Relaxed point defects in AgCuHgSnTe4 (I-4)

Each is one defect in a periodic cell, named by the atoms that it adds and removes. Nearby atoms may have rearranged, and its site needn't be the most stable one. Unless it was free, the lattice is the bulk crystal's, which may come from another functional.

One interstitial S atom (Ag6Cu6Hg6SSn6Te24, charge -2), loosely relaxed in r2SCAN:
49
Lattice="3.2039 -9.6116 -6.245 3.2039 9.6116 -6.245 9.6116 -3.2039 6.245" pbc="T T T"
Hg 6.482 2.998 -9.458
Hg 6.615 -3.122 -9.265
Te 8.112 -1.319 -7.777
Te 4.908 -4.855 -7.726
Te 4.856 1.47 -7.648
Cu 6.202 6.207 -6.357
Ag 3.284 -3.124 -6.298
Cu 6.516 0.045 -6.305
Cu 6.35 -6.307 -6.212
Ag 9.522 -3.066 -6.157
Ag 9.435 3.528 -5.958
Te 5.018 -1.525 -4.864
Te 5.046 -8.047 -4.844
Te 7.915 -4.871 -4.766
Te 14.389 -4.818 -4.773
Te 11.388 -1.512 -4.765
Te 4.82 4.736 -4.791
Te 7.885 1.574 -4.74
S 9.176 -8.6 -4.084
Sn 6.956 -9.435 -3.2
Sn 6.399 -3.245 -3.142
Sn 12.808 -3.249 -3.103
Hg 3.266 -0.204 -3.088
Hg 9.624 -0.012 -3.053
Sn 12.842 2.989 -3.146
Sn 6.363 3.168 -3.031
Hg 9.389 -6.519 -2.737
Te 11.156 -11.008 -1.486
Te 4.663 -4.744 -1.51
Te 11.083 -4.739 -1.422
Te 1.587 -1.778 -1.432
Te 7.985 -1.711 -1.414
Te 4.58 1.739 -1.438
Te 7.991 4.79 -1.364
Te 11.076 1.717 -1.266
Te 7.797 -8.099 -0.812
Cu 9.58 -3.169 -0.064
Ag 5.975 -0.266 -0.131
Ag 12.73 -0.119 0.036
Cu 9.624 3.46 0.01
Cu 9.69 -9.561 0.068
Te 8.65 1.273 0.856
Te 11.325 -8.107 1.372
Te 4.523 -2.065 1.41
Te 8.231 -4.719 1.51
Te 11.177 -1.88 1.47
Sn 9.757 -0.031 3.025
Hg 6.455 -3.221 3.138
Ag 9.605 -3.129 6.176

One interstitial S atom (Ag6Cu6Hg6SSn6Te24), loosely relaxed in r2SCAN:
49
Lattice="3.2039 -9.6116 -6.245 3.2039 9.6116 -6.245 9.6116 -3.2039 6.245" pbc="T T T"
Sn 9.576 -0.015 -9.375
Hg 6.388 3.135 -9.369
Hg 6.33 -3.123 -9.328
Te 4.648 1.48 -7.802
Te 4.833 -4.913 -7.675
Te 7.845 -1.387 -7.625
Cu 6.38 -6.401 -6.289
Ag 9.475 -3.158 -6.25
Cu 6.127 -0.02 -6.339
Cu 6.376 6.416 -6.262
S 6.653 1.916 -5.318
Te 14.291 -4.888 -4.919
Te 11.337 -1.598 -4.95
Te 4.907 -7.955 -4.847
Te 7.855 -4.894 -4.838
Te 4.857 -1.631 -4.805
Te 4.777 5.022 -4.815
Te 8.866 1.961 -4.189
Sn 12.746 -3.293 -3.269
Hg 9.651 -6.473 -3.243
Sn 6.253 3.24 -3.199
Sn 6.336 -3.312 -3.098
Hg 9.614 -0.474 -3.08
Hg 3.204 -0.013 -3.129
Hg 9.576 6.342 -3.075
Te 11.165 -11.108 -1.462
Te 8.122 -8.138 -1.503
Te 11.119 -4.722 -1.504
Te 11.129 1.729 -1.512
Te 4.682 -4.784 -1.356
Te 1.674 -1.71 -1.445
Te 4.718 1.696 -1.42
Te 7.928 4.76 -1.401
Te 7.949 -1.807 -1.333
Ag 6.721 -6.217 -0.154
Cu 9.58 3.28 -0.161
Cu 9.623 -9.612 -0.068
Cu 9.715 -3.149 -0.072
Ag 12.746 -6.43 -0.024
Ag 12.804 0.107 -0.01
Ag 6.352 0.009 0.075
Te 8.188 1.654 1.32
Te 11.089 -8.113 1.402
Te 4.665 -1.702 1.44
Te 11.166 -1.629 1.379
Te 8.271 -4.602 1.469
Sn 9.643 -6.414 3.095
Sn 9.625 -0.009 3.072
Ag 9.623 -3.203 6.214

One interstitial S atom (Ag6Cu6Hg6SSn6Te24, charge -1, atomic moments summing to 0.7 μB), loosely relaxed in r2SCAN:
49
Lattice="3.2039 -9.6116 -6.245 3.2039 9.6116 -6.245 9.6116 -3.2039 6.245" pbc="T T T"
Hg 6.485 3.013 -9.429
Hg 6.585 -3.12 -9.289
Te 8.118 -1.331 -7.795
Te 4.917 -4.868 -7.716
Te 4.862 1.452 -7.657
Cu 6.367 -6.357 -6.252
Ag 3.257 -3.192 -6.265
Cu 6.507 0.011 -6.321
Cu 6.223 6.227 -6.333
Ag 9.551 -3.094 -6.221
Ag 9.406 3.477 -5.927
Te 4.99 -1.538 -4.879
Te 5.04 -8.036 -4.849
Te 14.36 -4.859 -4.802
Te 7.877 -4.84 -4.828
Te 11.362 -1.54 -4.789
Te 7.872 1.527 -4.751
Te 4.826 4.743 -4.796
S 9.324 -8.561 -3.941
Sn 6.908 -9.461 -3.216
Sn 12.818 -3.251 -3.125
Sn 6.372 -3.24 -3.146
Hg 3.28 -0.156 -3.102
Hg 9.604 -0.057 -3.07
Sn 12.841 3.081 -3.123
Sn 6.377 3.168 -3.063
Hg 9.649 6.411 -3.078
Hg 9.261 -6.312 -2.787
Te 4.668 -4.742 -1.487
Te 11.137 -11.004 -1.427
Te 11.123 -4.735 -1.421
Te 8 -1.755 -1.419
Te 1.615 -1.75 -1.412
Te 4.658 1.712 -1.422
Te 8.009 4.748 -1.38
Te 11.105 1.679 -1.345
Te 7.83 -8.035 -0.896
Cu 9.648 3.367 -0.053
Cu 9.604 -3.194 -0.047
Ag 6.122 -0.193 -0.034
Ag 12.753 -0.113 0.024
Cu 9.63 -9.534 0.081
Te 8.536 1.278 0.936
Te 11.256 -8.111 1.434
Te 4.574 -2.019 1.378
Te 8.195 -4.716 1.503
Te 11.171 -1.848 1.468
Sn 9.74 -0.058 3.075
Ag 9.598 -3.145 6.195

One interstitial N atom (Ag6Cu6Hg6NSn6Te24, charge -3), loosely relaxed in r2SCAN:
49
Lattice="3.2039 -9.6116 -6.245 3.2039 9.6116 -6.245 9.6116 -3.2039 6.245" pbc="T T T"
Hg 6.363 -3.191 -9.419
Hg 6.294 3.18 -9.315
Te 7.989 -1.572 -7.717
Te 4.859 1.311 -7.743
Te 4.874 -4.859 -7.593
Cu 6.498 -0.048 -6.33
Cu 6.442 -6.374 -6.215
Ag 9.654 -3.226 -6.194
Cu 12.827 0.029 -6.141
Ag 9.578 3.28 -6.076
Te 4.439 5.13 -5.411
Te 5.021 -1.566 -4.856
Te 4.953 -7.904 -4.754
Te 11.362 -1.596 -4.79
Te 7.793 1.567 -4.83
Te 7.916 -4.855 -4.733
Sn 12.958 -3.516 -3.363
Sn 6.24 3.545 -3.403
Hg 9.594 0.04 -3.32
Sn 6.448 -9.617 -3.101
Hg 3.626 0.196 -3.106
Sn 6.403 -3.21 -3.031
Hg 9.665 6.308 -3.025
Hg 9.557 -6.347 -2.865
Sn 12.792 3.183 -2.605
Te 1.951 -1.415 -1.583
Te 4.7 -4.698 -1.354
Te 8.078 -1.692 -1.402
Te 4.952 1.921 -1.375
Te 8.024 4.653 -1.43
Te 11.147 -11.055 -1.336
Te 8 -8.126 -1.277
Te 11.167 -4.619 -1.34
Te 10.923 1.388 -1.214
N 12.456 2.864 -0.396
Cu 3.178 -3.058 -0.088
Ag 0.149 0.057 -0.075
Ag 12.764 -0.419 -0.002
Ag 6.378 -0.044 0.03
Cu 9.333 3.016 -0.005
Ag 12.736 -6.404 0.114
Cu 9.53 -3.211 0.06
Te 11.346 4.387 0.896
Te 4.71 -1.726 1.495
Te 11.029 -8.012 1.588
Te 8.198 -4.814 1.599
Te 11.033 -1.778 1.596
Te 7.944 1.656 1.608
Sn 9.615 0.03 3.192

One interstitial N atom (Ag6Cu6Hg6NSn6Te24, charge -1), loosely relaxed in r2SCAN:
49
Lattice="3.2039 -9.6116 -6.245 3.2039 9.6116 -6.245 9.6116 -3.2039 6.245" pbc="T T T"
Ag 6.399 -0.033 -12.463
Hg 6.448 -3.072 -9.264
Sn 9.58 -0.022 -9.323
Hg 6.367 3.148 -9.33
Te 4.84 -4.936 -7.703
Te 4.775 1.493 -7.65
Te 7.771 -1.285 -7.552
Ag 9.529 -3.154 -6.455
Cu 6.351 -6.421 -6.254
Cu 12.813 -0.049 -6.273
Cu 6.366 6.368 -6.226
Cu 6.141 0.308 -5.82
Te 8.728 1.438 -5.082
Te 14.271 -4.918 -4.86
Te 7.87 -4.847 -4.904
Te 11.285 -1.6 -4.893
N 6.758 1.893 -4.921
Te 4.897 -7.967 -4.805
Te 4.863 -1.61 -4.788
Te 4.781 4.953 -4.797
Hg 9.706 -6.34 -3.315
Sn 6.228 3.075 -3.343
Sn 12.838 -3.178 -3.232
Sn 12.806 3.147 -3.151
Sn 6.394 -3.263 -3.105
Hg 3.165 -0.063 -3.062
Hg 9.552 6.331 -3.088
Hg 9.571 -0.112 -2.975
Te 8.264 -8.133 -1.613
Te 11.176 -4.668 -1.516
Te 7.929 4.59 -1.549
Te 11.148 -11.154 -1.441
Te 4.726 -4.741 -1.383
Te 1.628 -1.772 -1.412
Te 4.676 1.69 -1.418
Te 11.166 1.722 -1.401
Te 7.999 -1.759 -1.34
Ag 6.796 -6.192 -0.299
Ag 12.775 -6.424 -0.068
Cu 9.699 -3.177 -0.059
Cu 9.564 3.237 -0.109
Ag 6.304 -0.015 0.043
Ag 12.797 0.028 0.027
Te 8.161 1.608 1.316
Te 11.105 -8.115 1.388
Te 4.64 -1.711 1.448
Te 11.139 -1.671 1.425
Te 8.236 -4.65 1.455
Sn 9.598 -0.033 3.098

One interstitial N atom (Ag6Cu6Hg6NSn6Te24, charge +1), loosely relaxed in r2SCAN:
49
Lattice="3.2039 -9.6116 -6.245 3.2039 9.6116 -6.245 9.6116 -3.2039 6.245" pbc="T T T"
Hg 6.36 3.184 -9.384
Hg 6.246 -3.133 -9.313
Sn 9.564 0.033 -9.329
Te 4.818 -4.951 -7.64
Te 7.839 -1.403 -7.557
Te 4.829 1.55 -7.62
Ag 9.616 -3.245 -6.342
Cu 12.822 -0.045 -6.257
Cu 6.355 -6.438 -6.225
Ag 3.231 -3.145 -6.241
Cu 6.358 6.373 -6.226
Ag 3.165 3.204 -6.125
Cu 6.527 0.32 -6.025
Te 8.667 1.454 -5.138
N 6.749 2.027 -5.03
Te 7.871 -4.87 -4.873
Te 14.229 -4.865 -4.872
Te 11.313 -1.584 -4.86
Te 4.857 -7.97 -4.821
Te 4.969 -1.474 -4.812
Te 4.775 4.979 -4.771
Hg 9.747 -6.347 -3.313
Sn 6.137 3.054 -3.299
Sn 6.401 -3.214 -3.137
Sn 12.833 -3.184 -3.139
Hg 3.163 -0.065 -3.079
Hg 9.511 6.335 -3.068
Hg 9.68 -0.106 -2.956
Te 8.27 -8.145 -1.605
Te 7.929 4.524 -1.566
Te 11.161 -4.686 -1.471
Te 11.121 -11.158 -1.449
Te 4.696 -4.685 -1.44
Te 1.628 -1.76 -1.416
Te 8.018 -1.731 -1.372
Te 4.662 1.643 -1.373
Te 11.2 1.717 -1.392
Ag 6.746 -6.188 -0.428
Cu 9.569 3.203 -0.093
Cu 9.62 -3.227 -0.04
Ag 12.793 6.379 -0.019
Ag 6.299 -0.083 0.075
Te 8.151 1.585 1.317
Te 11.108 -8.075 1.361
Te 8.123 -4.719 1.439
Te 11.083 -1.726 1.437
Te 4.584 -1.712 1.486
Sn 9.616 -6.447 3.089
Sn 9.587 -0.034 3.113

One interstitial N atom (Ag6Cu6Hg6NSn6Te24, charge -2, atomic moments summing to 0.7 μB), loosely relaxed in r2SCAN:
49
Lattice="3.2039 -9.6116 -6.245 3.2039 9.6116 -6.245 9.6116 -3.2039 6.245" pbc="T T T"
Hg 6.276 -3.246 -9.558
Te 4.945 -4.929 -7.729
Te 7.977 -1.551 -7.741
Te 5.055 1.494 -7.74
Ag 3.351 -3.109 -6.399
Ag 9.745 -3.15 -6.263
Cu 6.552 -0.02 -6.25
Cu 6.448 -6.392 -6.226
Ag 9.528 3.259 -6.151
Ag 3.464 2.855 -6.021
Te 4.962 -8.005 -4.888
Te 7.875 -4.75 -4.855
Te 14.3 -4.637 -4.873
Te 4.934 -1.454 -4.834
Te 11.37 -1.394 -4.809
Te 5.013 4.806 -4.793
Te 7.967 1.503 -4.705
Hg 3.221 -6.32 -3.328
Sn 6.443 -9.647 -3.153
Sn 12.667 2.852 -3.181
Sn 6.372 -3.139 -3.141
Sn 12.834 -3.069 -3.122
Hg 3.126 -0.132 -2.999
Sn 6.486 3.189 -3.027
Hg 9.319 -6.237 -2.911
Hg 9.856 0.171 -2.826
Te 11.318 -10.927 -1.658
Te 4.731 -4.702 -1.488
Te 11.176 -4.639 -1.461
Te 1.557 -1.868 -1.49
Te 8.054 -1.688 -1.446
Te 4.703 1.699 -1.446
Te 7.962 -8.146 -1.312
Te 8.222 4.616 -1.288
Te 11.231 1.57 -0.721
Cu 9.713 -9.634 -0.142
Cu 3.178 -3.233 -0.061
Cu 9.583 -3.204 -0.075
Ag 6.222 -0.163 -0.05
Cu 9.366 3.124 0.531
Te 11.236 -8.027 1.173
N 10.567 1.742 1.204
Te 8.193 -4.793 1.369
Te 11.124 -1.844 1.444
Te 4.678 -1.834 1.498
Te 7.515 1.678 1.567
Sn 9.807 0.347 2.643
Hg 6.657 -3.267 3.214
Ag 9.638 -3.112 6.008

One interstitial N atom (Ag6Cu6Hg6NSn6Te24, atomic moments summing to 0.7 μB), loosely relaxed in r2SCAN:
49
Lattice="3.2039 -9.6116 -6.245 3.2039 9.6116 -6.245 9.6116 -3.2039 6.245" pbc="T T T"
Hg 6.349 3.182 -9.363
Hg 6.326 -3.118 -9.303
Sn 9.571 0.013 -9.341
Te 4.82 -4.935 -7.659
Te 7.828 -1.379 -7.59
Te 4.816 1.526 -7.635
Ag 9.58 -3.208 -6.375
Cu 12.831 -0.048 -6.265
Cu 6.342 -6.42 -6.223
Ag 3.221 -3.148 -6.246
Ag 3.178 3.209 -6.17
Cu 6.355 6.378 -6.226
Cu 6.452 0.292 -5.978
Te 8.666 1.445 -5.103
N 6.724 1.986 -4.976
Te 7.873 -4.863 -4.873
Te 14.243 -4.89 -4.868
Te 11.317 -1.596 -4.87
Te 4.863 -7.967 -4.815
Te 4.953 -1.503 -4.801
Te 4.781 4.961 -4.786
Hg 9.732 -6.351 -3.295
Sn 6.16 3.062 -3.296
Sn 12.844 -3.181 -3.164
Sn 12.803 3.158 -3.156
Sn 6.402 -3.227 -3.122
Hg 3.161 -0.058 -3.081
Hg 9.521 6.325 -3.08
Hg 9.647 -0.113 -2.976
Te 8.258 -8.149 -1.6
Te 7.924 4.546 -1.556
Te 11.13 -11.162 -1.453
Te 11.17 -4.676 -1.477
Te 4.702 -4.695 -1.424
Te 1.625 -1.764 -1.422
Te 8.019 -1.742 -1.361
Te 4.654 1.663 -1.374
Te 11.181 1.711 -1.397
Ag 6.744 -6.197 -0.39
Cu 9.565 3.212 -0.104
Cu 9.64 -3.215 -0.037
Ag 12.796 6.374 -0.007
Ag 6.312 -0.052 0.057
Te 8.158 1.596 1.324
Te 11.106 -8.078 1.367
Te 8.154 -4.702 1.443
Te 11.102 -1.7 1.427
Te 4.609 -1.707 1.464
Sn 9.595 -0.034 3.109

One interstitial B atom (Ag6BCu6Hg6Sn6Te24, charge +3), loosely relaxed in r2SCAN:
49
Lattice="3.2039 -9.6116 -6.245 3.2039 9.6116 -6.245 9.6116 -3.2039 6.245" pbc="T T T"
Hg 7.146 -2.983 -9.496
Hg 6.376 3.295 -9.299
Te 4.635 -4.552 -8.446
Te 4.879 1.512 -7.631
Te 8.069 -1.337 -7.532
Ag 9.722 -3.172 -6.266
Cu 6.358 0.024 -6.208
Cu 12.835 -0.017 -6.154
Ag 9.638 3.139 -6.237
Cu 6.733 -6.71 -5.792
Te 7.914 -4.741 -4.869
Te 4.897 -1.604 -4.909
Te 5.013 4.748 -4.908
Te 11.28 -1.481 -4.777
Te 7.882 1.536 -4.825
Te 4.859 -7.96 -4.729
Te 14.228 -4.95 -4.624
B 13.237 -6.804 -3.891
Hg 3.124 -0.173 -3.241
Sn 6.5 -9.571 -3.12
Sn 6.374 -3.172 -3.113
Hg 9.514 0.033 -3.09
Sn 6.44 3.142 -3.062
Hg 9.609 6.248 -3.096
Sn 12.689 -3.068 -3.005
Hg 9.297 -6.101 -2.873
Te 11.235 1.644 -1.488
Te 4.525 1.777 -1.542
Te 8.149 -8.14 -1.366
Te 4.819 -4.731 -1.398
Te 1.739 -1.834 -1.404
Te 8.036 -1.679 -1.386
Te 11.026 -11.243 -1.292
Te 11.11 -4.629 -1.323
Te 8.088 4.616 -1.329
Ag 5.966 -0.208 -0.421
Ag 0.299 0.151 -0.329
Ag 12.824 -6.45 -0.131
Cu 9.75 3.114 -0.06
Cu 3.311 -3.269 0.029
Ag 12.79 -0.047 0.026
Cu 9.517 -3.179 0.054
Te 11.172 -8.075 1.377
Te 8.106 -4.794 1.423
Te 11.077 -1.709 1.388
Te 4.728 -1.726 1.489
Te 8.201 1.842 1.615
Sn 9.664 -6.425 3.081
Sn 9.426 -0.305 3.118

One interstitial B atom (Ag6BCu6Hg6Sn6Te24, charge +1), relaxed in r2SCAN:
49
Lattice="3.2039 -9.6116 -6.245 3.2039 9.6116 -6.245 9.6116 -3.2039 6.245" pbc="T T T"
Sn 9.625 -0.022 -9.358
Hg 6.301 3.101 -9.29
Hg 6.503 -3.151 -9.006
Te 4.874 -4.95 -7.569
Te 4.741 1.505 -7.551
Te 8.027 -1.389 -7.5
Cu 6.411 -6.474 -6.187
Cu 12.795 -0.004 -6.249
Cu 6.433 0.153 -6.187
Ag 9.686 -3.195 -6.12
Te 4.642 5.205 -5.052
Te 14.627 -5.218 -5.019
Te 4.992 -1.555 -4.893
Te 4.879 -7.976 -4.767
Te 7.9 -4.887 -4.808
Te 11.412 -1.532 -4.725
Te 7.949 1.632 -4.747
Hg 9.255 -0.415 -3.409
Hg 3.44 0.159 -3.277
Sn 6.318 3.317 -3.15
Hg 9.609 -6.372 -3.06
Sn 12.903 -3.363 -3.14
Sn 6.353 -3.268 -3.124
Hg 9.579 6.326 -3.039
Te 1.819 -1.513 -1.62
Te 11.233 1.826 -1.594
Te 11.114 -11.143 -1.37
Te 8.082 -8.134 -1.418
Te 4.684 -4.743 -1.425
Te 11.113 -4.655 -1.379
Te 7.959 -1.76 -1.364
Te 4.796 1.73 -1.375
Te 8.05 4.658 -1.342
Cu 3.222 -3.056 -0.205
Ag 6.43 -6.398 -0.051
Ag 0.097 0 -0.102
Ag 12.801 -6.373 -0.012
Cu 9.552 -3.185 0.025
Cu 9.532 3.088 0.018
Ag 6.36 -0.024 0.117
Ag 12.66 0.035 0.084
B 12.263 2.542 0.252
Te 11.153 -8.117 1.372
Te 8.092 -4.739 1.418
Te 11.034 -1.667 1.438
Te 4.661 -1.757 1.461
Te 8.1 1.616 1.488
Sn 9.822 -6.274 2.975
Sn 9.603 -0.018 3.201

One interstitial B atom (Ag6BCu6Hg6Sn6Te24, charge -1), loosely relaxed in r2SCAN:
49
Lattice="3.2039 -9.6116 -6.245 3.2039 9.6116 -6.245 9.6116 -3.2039 6.245" pbc="T T T"
Hg 6.468 -3.143 -9.389
Te 5.075 -4.923 -7.679
Te 8.022 -1.446 -7.679
Te 4.934 1.557 -7.705
Ag 3.406 -3.187 -6.35
Cu 6.485 0.075 -6.293
Cu 6.539 -6.409 -6.169
Ag 9.746 -3.094 -6.198
Ag 3.32 3.086 -6.051
Te 4.981 -7.98 -4.879
Te 14.347 -4.786 -4.856
Te 5.058 -1.538 -4.857
Te 8.022 -4.833 -4.798
Te 11.446 -1.378 -4.788
Te 7.934 1.605 -4.814
Te 4.999 4.877 -4.812
Hg 3.208 -6.383 -3.289
Sn 6.494 -9.599 -3.156
Sn 6.418 -3.276 -3.155
Sn 12.867 -3.144 -3.132
Hg 3.219 -0.356 -3.06
Hg 9.481 -0.044 -3.109
Sn 6.462 3.237 -3.05
Sn 12.64 2.821 -2.991
Hg 9.568 -6.363 -2.816
Te 11.322 -10.891 -1.639
Te 4.621 1.71 -1.594
Te 4.722 -4.72 -1.478
Te 8.205 4.852 -1.472
Te 11.27 -4.665 -1.39
Te 1.582 -1.855 -1.427
Te 8.059 -1.831 -1.421
Te 8.023 -8.137 -1.291
Te 10.618 1.243 -0.697
Ag 6.132 -0.221 -0.342
Cu 9.792 -9.542 -0.063
Cu 3.228 -3.213 -0.039
Cu 9.682 -3.221 -0.007
Ag 6.408 -6.28 0.052
Cu 9.377 3.312 0.249
B 9.324 1.308 1.096
Te 7.295 1.989 1.065
Te 11.248 -7.962 1.312
Te 8.3 -4.837 1.405
Te 11.295 -1.935 1.495
Te 4.729 -1.749 1.45
Sn 9.978 0.086 2.903
Hg 6.723 -3.196 3.02
Ag 9.631 -3.121 6.053

One interstitial B atom (Ag6BCu6Hg6Sn6Te24, atomic moments summing to 0.7 μB), loosely relaxed in r2SCAN:
49
Lattice="3.2039 -9.6116 -6.245 3.2039 9.6116 -6.245 9.6116 -3.2039 6.245" pbc="T T T"
Sn 9.613 -0.025 -9.36
Hg 6.273 3.081 -9.257
Hg 6.54 -3.162 -9.085
Te 4.901 -4.949 -7.595
Te 8.007 -1.389 -7.508
Te 4.745 1.533 -7.481
Cu 6.396 -6.48 -6.172
Ag 9.672 -3.159 -6.097
Cu 6.446 0.15 -6.149
Te 4.661 5.209 -5.155
Te 14.607 -5.285 -5.057
Te 4.987 -1.557 -4.883
Te 4.852 -7.982 -4.758
Te 7.897 -4.887 -4.813
Te 11.42 -1.502 -4.722
Te 7.95 1.635 -4.709
Hg 9.275 -0.404 -3.405
Hg 3.449 0.183 -3.264
Hg 9.639 -6.338 -3.055
Sn 6.366 -3.263 -3.124
Sn 12.964 -3.348 -3.143
Sn 6.291 3.361 -3.131
Hg 9.558 6.296 -2.99
Te 1.813 -1.502 -1.641
Te 11.227 1.828 -1.627
Te 8.074 -8.114 -1.45
Te 11.116 -11.142 -1.357
Te 4.704 -4.749 -1.438
Te 11.132 -4.646 -1.365
Te 7.965 -1.759 -1.361
Te 4.795 1.71 -1.335
Te 8.041 4.668 -1.28
Cu 3.255 -3.036 -0.248
Ag 0.071 -0.034 -0.08
Cu 9.585 -9.584 -0.026
Ag 6.428 -6.411 -0.03
Ag 12.819 -6.385 -0.023
Cu 9.545 -3.203 0.02
Cu 9.499 3.05 -0.003
Ag 6.347 -0.052 0.121
Ag 12.619 0.04 0.09
B 12.32 2.569 0.174
Te 11.166 -8.12 1.364
Te 8.074 -4.732 1.435
Te 11.018 -1.677 1.442
Te 4.657 -1.777 1.482
Te 8.086 1.595 1.491
Sn 9.817 -6.281 2.96
Sn 9.602 -0.02 3.207

One interstitial B atom (Ag6BCu6Hg6Sn6Te24, charge +2, atomic moments summing to 0.7 μB), loosely relaxed in r2SCAN:
49
Lattice="3.2039 -9.6116 -6.245 3.2039 9.6116 -6.245 9.6116 -3.2039 6.245" pbc="T T T"
Hg 6.989 -3.043 -9.414
Hg 6.387 3.269 -9.31
Te 4.571 -4.52 -8.478
Te 4.878 1.514 -7.639
Te 8.075 -1.351 -7.548
Ag 9.731 -3.184 -6.283
Cu 6.384 0.04 -6.223
Ag 9.674 3.128 -6.228
Ag 3.199 3.183 -6.194
Cu 12.822 -0.042 -6.145
Cu 6.732 -6.709 -5.804
Te 7.932 -4.756 -4.868
Te 4.941 -1.606 -4.907
Te 5.011 4.803 -4.902
Te 11.24 -1.472 -4.753
Te 7.893 1.548 -4.82
Te 4.881 -7.986 -4.736
Te 14.181 -4.943 -4.673
B 13.172 -6.798 -3.941
Hg 3.135 -0.163 -3.272
Sn 6.515 -9.584 -3.113
Sn 6.4 -3.185 -3.111
Hg 9.493 0.022 -3.064
Sn 6.419 3.168 -3.095
Hg 9.651 6.309 -3.082
Sn 12.685 -3.08 -3.012
Hg 9.38 -6.136 -2.911
Te 4.532 1.784 -1.556
Te 11.232 1.648 -1.479
Te 8.177 -8.145 -1.38
Te 4.84 -4.751 -1.403
Te 1.795 -1.858 -1.431
Te 8.031 -1.682 -1.352
Te 8.08 4.646 -1.411
Te 11.101 -4.618 -1.311
Te 11.016 -11.38 -1.137
Ag 6.026 -0.124 -0.376
Ag 0.318 0.028 -0.259
Ag 12.821 -6.422 -0.098
Cu 9.715 3.139 -0.121
Cu 3.358 -3.272 0.033
Cu 9.538 -3.156 0.085
Te 11.167 -8.091 1.375
Te 8.124 -4.783 1.431
Te 11.115 -1.702 1.417
Te 4.765 -1.698 1.476
Te 8.111 1.949 1.514
Sn 9.67 -6.431 3.085
Sn 9.289 -0.325 3.112

One interstitial Fe atom (Ag6Cu6FeHg6Sn6Te24, charge +2, atomic moments summing to 3.7 μB), loosely relaxed in r2SCAN:
49
Lattice="3.2039 -9.6116 -6.245 3.2039 9.6116 -6.245 9.6116 -3.2039 6.245" pbc="T T T"
Hg 6.402 -3.223 -9.398
Sn 9.347 0 -9.408
Te 4.854 1.535 -7.69
Te 4.898 -4.888 -7.624
Te 7.841 -1.51 -7.633
Cu 6.399 -6.458 -6.297
Cu 6.336 0.027 -6.273
Ag 3.201 -3.228 -6.204
Ag 9.551 -3.153 -6.215
Ag 9.568 3.24 -6.196
Ag 3.234 3.26 -6.247
Ag 3.199 9.453 -6.16
Te 4.802 -7.909 -4.919
Te 7.833 -4.865 -4.876
Te 11.318 -1.524 -4.888
Te 7.885 1.507 -4.868
Te 14.218 -4.94 -4.825
Te 4.909 -1.548 -4.838
Te 4.955 4.894 -4.829
Fe 9.629 -9.635 -3.205
Hg 3.138 -6.362 -3.16
Sn 12.83 -3.149 -3.171
Hg 9.597 -0.008 -3.162
Sn 6.395 3.16 -3.158
Hg 9.615 -6.094 -3.129
Sn 6.4 -3.184 -3.125
Hg 3.231 -0.05 -3.113
Sn 12.81 3.147 -3.117
Hg 9.637 6.021 -3.105
Te 8.03 -8.146 -1.618
Te 11.144 -11.137 -1.55
Te 4.75 -4.711 -1.463
Te 11.225 -4.646 -1.393
Te 1.661 -1.733 -1.434
Te 8.068 -1.702 -1.423
Te 4.76 1.678 -1.42
Te 11.113 1.681 -1.428
Te 7.954 4.665 -1.36
Cu 9.573 -9.626 -0.16
Cu 9.561 3.185 -0.071
Cu 3.235 -3.213 -0.035
Cu 9.636 -3.164 -0.048
Ag 6.4 -0.028 0.043
Te 11.03 -8.09 1.34
Te 8.199 -4.785 1.351
Te 11.194 -1.706 1.363
Te 4.697 -1.642 1.577
Te 8.107 1.596 1.56
Sn 9.82 -0.053 3.117

One interstitial Fe atom (Ag6Cu6FeHg6Sn6Te24, charge +4, atomic moments summing to 3.7 μB), relaxed in r2SCAN:
49
Lattice="3.2039 -9.6116 -6.245 3.2039 9.6116 -6.245 9.6116 -3.2039 6.245" pbc="T T T"
Hg 6.411 -3.185 -9.422
Sn 9.384 0.018 -9.39
Te 4.9 1.54 -7.672
Te 4.917 -4.851 -7.63
Te 7.869 -1.505 -7.631
Cu 6.388 -6.433 -6.285
Ag 3.217 -3.215 -6.201
Ag 9.572 -3.153 -6.213
Cu 6.375 0.024 -6.245
Ag 3.269 3.256 -6.245
Ag 9.573 3.254 -6.169
Ag 3.216 9.48 -6.164
Te 4.827 -7.899 -4.905
Te 7.82 -4.826 -4.886
Te 11.326 -1.518 -4.876
Te 14.226 -4.913 -4.829
Te 4.916 -1.53 -4.842
Te 7.912 1.517 -4.847
Te 4.969 4.906 -4.817
Fe 9.611 -9.63 -3.18
Sn 12.85 -3.128 -3.151
Hg 9.623 -0.005 -3.151
Hg 3.149 -6.35 -3.147
Hg 9.606 -5.992 -3.129
Sn 6.401 -3.152 -3.109
Hg 3.226 -0.019 -3.139
Sn 12.835 3.146 -3.084
Sn 6.399 3.161 -3.139
Hg 9.647 5.95 -3.094
Te 8.083 -8.107 -1.582
Te 11.115 -11.121 -1.549
Te 4.765 -4.702 -1.448
Te 11.241 -4.624 -1.378
Te 1.694 -1.702 -1.428
Te 8.099 -1.688 -1.414
Te 4.737 1.691 -1.42
Te 11.123 1.674 -1.403
Te 7.97 4.646 -1.326
Cu 9.588 -9.61 -0.11
Cu 3.231 -3.22 -0.034
Cu 9.649 -3.156 -0.013
Ag 6.387 -0.03 0.006
Cu 9.565 3.157 -0.014
Te 11.066 -8.074 1.358
Te 8.23 -4.793 1.361
Te 11.189 -1.663 1.363
Te 4.756 -1.648 1.602
Te 8.04 1.592 1.591
Sn 9.823 -0.029 3.139
